Relaxed point defects in In7P6As (Cmc21)

Each is one defect in a periodic cell, named by the atoms that it adds and removes. Nearby atoms may have rearranged, and its site needn't be the most stable one. Unless it was free, the lattice is the bulk crystal's, which may come from another functional.

One interstitial H atom (As8HIn56P48, charge +1), loosely relaxed in r2SCAN+rVV10:
113
Lattice="-8.3448 0 -6.855 8.3448 0 -6.855 6.2586 -25.3047 0" pbc="T T T"
H 6.391 -22.737 -12.248
P -0.001 -12.059 -11.153
P 4.172 -12.056 -11.154
P 2.082 -8.482 -11.153
P 4.168 -4.911 -11.15
As -2.087 -1.235 -11.155
As 2.088 -1.224 -11.151
P 4.177 -19.218 -11.141
P 2.086 -15.631 -11.15
P 6.259 -15.632 -11.149
P -0.005 -4.9 -11.147
P 6.28 -22.812 -10.848
In 4.105 -24.073 -10.325
In 8.429 -24.076 -10.267
In 2.094 -20.39 -10.261
In 0.003 -16.802 -10.276
In 4.173 -16.805 -10.287
In 2.087 -13.232 -10.284
In 6.257 -13.233 -10.283
In -0.003 -9.666 -10.284
In 4.168 -9.664 -10.284
In -2.09 -6.094 -10.282
In 2.08 -6.094 -10.281
In 0.004 -2.522 -10.261
In 4.174 -2.532 -10.277
In 6.267 -20.323 -10.216
As 0.085 -24.152 -7.764
As 12.413 -24.157 -7.755
P -2.087 -20.35 -7.753
As 4.167 -24.105 -7.705
As 8.352 -24.114 -7.662
P 2.097 -20.395 -7.711
P 6.261 -20.402 -7.667
P 10.423 -20.393 -7.719
P -0.005 -16.823 -7.716
P 4.173 -16.806 -7.729
P 8.342 -16.806 -7.728
P -2.088 -13.239 -7.726
P 2.084 -13.239 -7.725
P 6.257 -13.235 -7.725
P 10.43 -13.238 -7.725
P -4.174 -9.66 -7.725
P -0.004 -9.662 -7.725
P 4.166 -9.66 -7.725
P 8.342 -9.661 -7.725
P -2.089 -6.083 -7.724
P 2.079 -6.083 -7.723
P 6.256 -6.085 -7.723
P -4.168 -2.517 -7.724
P 0.003 -2.512 -7.724
P 4.175 -2.525 -7.733
In -2.087 -15.623 -6.852
In 2.083 -15.627 -6.856
In 6.257 -15.62 -6.854
In 10.429 -15.624 -6.854
In -4.173 -12.053 -6.858
In -0.002 -12.055 -6.858
In 4.17 -12.053 -6.857
In 8.344 -12.053 -6.857
In -2.089 -8.481 -6.857
In 2.08 -8.482 -6.856
In 6.254 -8.484 -6.857
In 10.428 -8.483 -6.857
In -4.173 -4.915 -6.851
In -0.005 -4.911 -6.852
In 4.168 -4.919 -6.852
In 6.266 -1.352 -6.908
In -6.261 -1.34 -6.907
In -2.083 -1.312 -6.92
In 2.097 -1.331 -6.91
In 2.099 -22.769 -6.838
In 6.253 -22.805 -6.816
In 10.413 -22.756 -6.826
In 0.021 -19.208 -6.842
In 4.174 -19.183 -6.848
In 8.349 -19.183 -6.849
In 12.495 -19.205 -6.844
In 8.343 -4.922 -6.847
P 2.077 -22.786 -4.299
P 6.257 -22.801 -4.25
P 10.44 -22.779 -4.293
P 0.008 -19.215 -4.285
P 4.156 -19.2 -4.296
P 8.371 -19.203 -4.294
P 2.09 -15.63 -4.296
P 6.259 -15.635 -4.293
P -0.001 -12.058 -4.299
P 4.172 -12.056 -4.298
P -2.089 -8.484 -4.298
P 2.082 -8.484 -4.298
P 6.257 -8.483 -4.299
P -0.005 -4.905 -4.295
P 4.167 -4.909 -4.295
As -2.087 -1.237 -4.311
As 2.089 -1.247 -4.304
In 8.377 -24.058 -3.55
In 4.136 -24.053 -3.541
In 6.263 -20.346 -3.478
In 2.091 -20.396 -3.417
In 0.005 -16.8 -3.431
In 4.173 -16.801 -3.419
In 2.086 -13.231 -3.43
In 6.257 -13.235 -3.431
In -0.003 -9.666 -3.429
In 4.17 -9.663 -3.429
In -2.09 -6.096 -3.427
In 2.079 -6.096 -3.427
In -0.003 -2.526 -3.419
In 4.171 -2.534 -3.41
P 4.174 -16.819 -0.859
P 2.085 -6.084 -0.868
P 0.003 -2.524 -0.876
In 6.244 -22.839 -0.702

One interstitial H atom (As8HIn56P48, charge -1), relaxed in r2SCAN+rVV10:
113
Lattice="-8.3448 0 -6.855 8.3448 0 -6.855 6.2586 -25.3047 0" pbc="T T T"
P 6.227 -22.825 -11.177
P 4.182 -19.215 -11.159
P 2.087 -15.649 -11.155
P 6.269 -15.637 -11.155
P 0.006 -12.06 -11.159
P 4.171 -12.066 -11.157
P 2.089 -8.472 -11.17
P 0.001 -4.881 -11.169
P 4.164 -4.882 -11.166
As 2.083 -1.196 -11.153
As -2.264 -1.294 -11.106
In 4.158 -24.099 -10.371
In 8.34 -23.997 -10.38
In 2.1 -20.405 -10.289
In 6.249 -20.439 -10.295
In 4.182 -16.824 -10.292
In 2.086 -13.252 -10.292
In 6.267 -13.237 -10.292
In 0.01 -9.658 -10.297
In 4.165 -9.662 -10.296
In -2.073 -6.092 -10.326
In 2.082 -6.064 -10.312
In -0.064 -2.457 -10.334
In 4.227 -2.46 -10.333
As -0.005 -24.108 -7.76
As 8.339 -24.072 -7.769
P -2.11 -6.077 -7.767
P 2.082 -6.08 -7.758
P 6.274 -6.076 -7.768
P -0.008 -2.491 -7.784
P 4.172 -2.491 -7.785
As 4.177 -24.099 -7.747
As 12.502 -24.097 -7.747
P -2.087 -20.418 -7.73
P 2.086 -20.417 -7.73
P 6.259 -20.412 -7.735
P 10.432 -20.412 -7.734
P 0.001 -16.834 -7.726
P 4.173 -16.83 -7.729
P 8.344 -16.831 -7.727
P -2.083 -13.245 -7.729
P 2.086 -13.245 -7.729
P 6.259 -13.244 -7.728
P 10.433 -13.247 -7.729
P -4.173 -9.665 -7.744
P 0.003 -9.654 -7.734
P 4.168 -9.656 -7.733
P 8.344 -9.664 -7.743
P -4.134 -2.467 -7.663
In 2.082 -1.286 -7.002
In -2.092 -22.825 -6.869
In 2.082 -22.825 -6.871
In 6.251 -22.808 -6.856
In 10.427 -22.808 -6.852
In -0.001 -19.237 -6.861
In 4.171 -19.233 -6.866
In 8.345 -19.233 -6.864
In 12.518 -19.231 -6.865
In -2.084 -15.641 -6.864
In 2.087 -15.642 -6.863
In 6.258 -15.642 -6.863
In 10.431 -15.643 -6.864
In -4.171 -12.051 -6.867
In 8.347 -12.05 -6.868
In 0.001 -12.046 -6.867
In 4.173 -12.049 -6.866
In -2.091 -8.462 -6.882
In 6.261 -8.461 -6.882
In -4.189 -4.877 -6.868
In -0.016 -4.883 -6.929
In 4.179 -4.882 -6.93
In 8.354 -4.876 -6.87
In -6.261 -1.307 -6.907
In -2.042 -1.273 -6.855
In 6.209 -1.273 -6.857
In 2.085 -8.46 -6.847
P -0.045 -4.941 -4.387
P 4.214 -4.943 -4.387
As 2.082 -1.084 -4.413
P 2.106 -22.822 -4.324
P 6.226 -22.783 -4.311
P 10.453 -22.782 -4.308
P 0 -19.247 -4.298
P 4.166 -19.214 -4.304
P 8.344 -19.232 -4.3
P 2.081 -15.643 -4.3
P 6.261 -15.637 -4.299
P 4.17 -12.058 -4.304
P 0.005 -12.05 -4.305
P -2.096 -8.495 -4.321
P 6.268 -8.496 -4.32
P 2.087 -8.439 -4.294
As -1.921 -1.289 -4.25
In 4.175 -24.094 -3.517
In 8.338 -23.953 -3.523
In 0.014 -9.641 -3.453
In 4.159 -9.647 -3.454
In -2.103 -6.09 -3.471
In 2.097 -20.436 -3.44
In 6.245 -20.407 -3.434
In 0.001 -16.848 -3.435
In 4.172 -16.823 -3.436
In 8.344 -16.838 -3.435
In 2.084 -13.244 -3.438
In 6.261 -13.236 -3.437
In 2.084 -5.966 -3.444
In 3.868 -2.654 -3.317
In 0.287 -2.646 -3.323
H 2.088 -3.574 -2.701
P 4.173 -16.828 -0.874
P 2.083 -6.081 -0.885
P -0.044 -2.465 -0.812
In 2.086 -8.467 -0.025

One interstitial H atom (As8HIn56P48, atomic moments summing to 0.5 μB), relaxed in r2SCAN+rVV10:
113
Lattice="-8.3448 0 -6.855 8.3448 0 -6.855 6.2586 -25.3047 0" pbc="T T T"
P 6.24 -22.816 -11.165
P 4.177 -19.224 -11.157
P 6.264 -15.65 -11.163
P 2.086 -15.648 -11.162
P 0.003 -12.063 -11.167
P 4.175 -12.069 -11.167
P 2.09 -8.478 -11.174
P 0 -4.897 -11.17
P 4.165 -4.895 -11.171
As 2.086 -1.2 -11.15
As -2.145 -1.245 -11.142
In 4.162 -24.049 -10.354
In 8.339 -24.001 -10.36
In 2.094 -20.407 -10.284
In 6.253 -20.423 -10.288
In 4.175 -16.827 -10.294
In 2.087 -13.25 -10.298
In 6.263 -13.253 -10.299
In 0.003 -9.664 -10.309
In 4.173 -9.671 -10.308
In -2.084 -6.084 -10.307
In 2.084 -6.083 -10.303
In -0.017 -2.5 -10.306
In 4.192 -2.498 -10.306
P -0.008 -2.51 -7.759
P 4.171 -2.509 -7.76
As -0.004 -24.101 -7.735
As 4.173 -24.099 -7.736
As 8.34 -24.081 -7.744
As 12.508 -24.097 -7.737
P -2.085 -20.417 -7.727
P 2.089 -20.417 -7.726
P 6.259 -20.414 -7.73
P 10.433 -20.414 -7.729
P -0.001 -16.836 -7.731
P 4.172 -16.83 -7.733
P 8.345 -16.832 -7.732
P -2.087 -13.248 -7.737
P 2.085 -13.248 -7.736
P 6.26 -13.248 -7.737
P 10.43 -13.247 -7.738
P -4.174 -9.663 -7.745
P -0.002 -9.663 -7.747
P 4.171 -9.664 -7.747
P 8.341 -9.662 -7.745
P -2.098 -6.078 -7.748
P 2.081 -6.085 -7.745
P 6.26 -6.077 -7.748
P -4.16 -2.482 -7.699
In 2.081 -1.293 -6.996
In -2.093 -22.811 -6.855
In 2.085 -22.811 -6.855
In 0.001 -19.231 -6.859
In 4.174 -19.226 -6.863
In 8.346 -19.227 -6.864
In 12.518 -19.227 -6.863
In -2.086 -15.644 -6.869
In 2.085 -15.645 -6.869
In 6.259 -15.644 -6.868
In 10.431 -15.643 -6.868
In -4.174 -12.058 -6.874
In -0.002 -12.058 -6.876
In 4.173 -12.059 -6.875
In 8.345 -12.057 -6.874
In -2.088 -8.475 -6.881
In 2.084 -8.482 -6.876
In 6.255 -8.474 -6.88
In -4.183 -4.892 -6.873
In -0.006 -4.899 -6.886
In 4.168 -4.898 -6.887
In 8.345 -4.894 -6.872
In -6.262 -1.29 -6.905
In -2.06 -1.281 -6.903
In 6.221 -1.277 -6.902
In 6.251 -22.802 -6.849
In 10.429 -22.802 -6.849
As 2.085 -1.131 -4.381
P 2.096 -22.817 -4.31
P 6.241 -22.795 -4.306
P 10.439 -22.796 -4.306
P 0.002 -19.243 -4.298
P 4.17 -19.224 -4.302
P 8.346 -19.235 -4.301
P 2.084 -15.648 -4.308
P 6.262 -15.649 -4.306
P 0 -12.065 -4.314
P 4.175 -12.07 -4.313
P -2.087 -8.483 -4.319
P 2.088 -8.494 -4.317
P 6.26 -8.481 -4.318
P -0.012 -4.918 -4.331
P 4.174 -4.914 -4.333
As -2.023 -1.248 -4.286
In 4.173 -24.051 -3.5
In 8.338 -23.965 -3.49
In -0.001 -9.668 -3.451
In 4.176 -9.672 -3.451
In -2.098 -6.087 -3.453
In 2.084 -6.089 -3.464
In 2.095 -20.424 -3.433
In 6.253 -20.405 -3.429
In 0.002 -16.842 -3.439
In 4.171 -16.827 -3.439
In 8.346 -16.837 -3.438
In 2.086 -13.25 -3.445
In 6.264 -13.251 -3.444
In 0.107 -2.552 -3.385
In 4.069 -2.544 -3.393
H 2.071 -3.299 -2.708
P 4.172 -16.831 -0.878
P 2.082 -6.077 -0.898
P -0.024 -2.482 -0.837
In 2.084 -8.473 -0.027
